Relaxed structures: Fm-3m KH(110) on P-43m Cu3NbS4(110)

2 cells of KH(110) on 1 of Cu3NbS4(110), with [001] along [001]; the film is strained by −3.1% and −3.1% in the plane and +1.9% along its normal. The learned potential PET-MAD placed the film on the substrate, for up to three pairs of terminations. DFT then relaxed up to 6 Å on each side of the interface, with the rest of the substrate held and the rest of the film rigid, and the same atoms of each slab alone.

The interface (15 Cu, 20 H, 20 K, 5 Nb and 20 S atoms), relaxed in r2SCAN+rVV10:
80
Lattice="5.4478 0 0 0 7.7043 0 0 0 51.84" pbc="T T F"
S 4.175 4.192 6.553
Cu 2.966 5.982 6.992
S 1.358 2.036 8.443
Nb 2.737 3.847 8.375
Cu 0.012 3.936 8.477
S 1.399 5.806 8.549
Cu 2.665 1.929 10.345
S 4.035 3.815 10.295
S 4.059 0.001 10.412
Cu 2.767 5.737 10.402
Cu 0 0 12.295
Nb 2.724 0 12.295
S 1.389 1.887 12.295
S 1.389 5.817 12.295
S 4.059 0 14.182
Cu 2.724 1.926 14.221
Cu 2.724 5.778 14.221
S 4.059 3.852 14.259
S 1.389 1.965 16.147
Cu 0 3.852 16.147
Nb 2.724 3.852 16.147
S 1.389 5.74 16.147
S 4.059 3.852 18.034
S 4.059 0 18.112
Cu 2.724 1.926 18.073
Cu 2.724 5.778 18.073
Cu 0 0 19.999
Nb 2.724 0 19.999
S 1.389 1.887 19.999
S 1.389 5.817 19.999
Cu 2.707 1.93 21.92
Cu 2.732 5.74 21.906
S 4.064 7.694 21.882
S 4.057 3.834 21.968
S 1.401 1.967 23.842
Cu 0.004 3.864 23.833
S 1.386 5.734 23.823
Nb 2.738 3.841 23.889
K 4.634 0.207 25.106
S 4.061 4.082 25.741
Cu 2.586 5.774 25.721
H 2.579 6.912 26.71
H 4.621 1.4 27.325
K 1.848 1.64 27.412
K 4.486 3.424 29.2
H 1.756 3.514 29.224
K 4.384 7.251 29.209
H 1.663 7.519 29.391
H 4.409 1.564 31.216
H 4.43 5.367 31.176
K 1.706 5.456 31.167
K 1.688 1.617 31.304
H 1.694 3.51 33.253
K 4.418 3.51 33.253
H 1.694 7.362 33.253
K 4.418 7.362 33.253
K 1.694 1.583 35.28
H 4.418 1.583 35.28
K 1.694 5.436 35.28
H 4.418 5.436 35.28
H 1.694 3.51 37.306
K 4.418 3.51 37.306
H 1.694 7.362 37.306
K 4.418 7.362 37.306
K 1.694 1.583 39.333
H 4.418 1.583 39.333
K 1.694 5.436 39.333
H 4.418 5.436 39.333
H 1.687 3.512 41.303
H 1.687 7.364 41.303
K 4.409 3.509 41.355
K 4.409 7.361 41.355
K 1.699 1.591 43.355
H 4.415 1.583 43.441
K 1.699 5.443 43.355
H 4.415 5.436 43.441
H 1.695 3.523 45.231
H 1.695 7.376 45.231
K 4.42 3.506 45.367
K 4.42 7.358 45.367

The strained slab of Fm-3m KH(110) alone (20 H and 20 K atoms), relaxed in r2SCAN+rVV10:
40
Lattice="5.4478 0 0 0 7.7043 0 0 0 32" pbc="T T F"
K 1.663 1.573 6.949
K 1.727 5.419 6.941
H 4.38 1.579 7.07
H 4.453 5.421 7.068
H 1.689 3.497 8.874
K 4.427 3.497 8.945
H 1.69 7.347 8.862
K 4.416 7.349 8.943
K 1.688 1.579 10.941
K 1.69 5.425 10.936
H 4.415 1.571 10.982
H 4.407 5.424 10.982
H 1.684 3.497 12.945
K 4.408 3.497 12.945
H 1.684 7.349 12.945
K 4.408 7.349 12.945
K 1.684 1.571 14.972
H 4.408 1.571 14.972
K 1.684 5.423 14.972
H 4.408 5.423 14.972
H 1.684 3.497 16.999
K 4.408 3.497 16.999
H 1.684 7.349 16.999
K 4.408 7.349 16.999
K 1.684 1.571 19.026
H 4.408 1.571 19.026
K 1.684 5.423 19.026
H 4.408 5.423 19.026
H 1.677 3.5 20.996
K 4.399 3.497 21.047
K 4.399 7.349 21.047
H 1.677 7.352 20.996
K 1.689 1.578 23.048
K 1.689 5.43 23.048
H 4.405 1.571 23.134
H 4.405 5.423 23.134
H 1.685 3.511 24.924
H 1.685 7.363 24.924
K 4.41 3.494 25.059
K 4.41 7.346 25.059
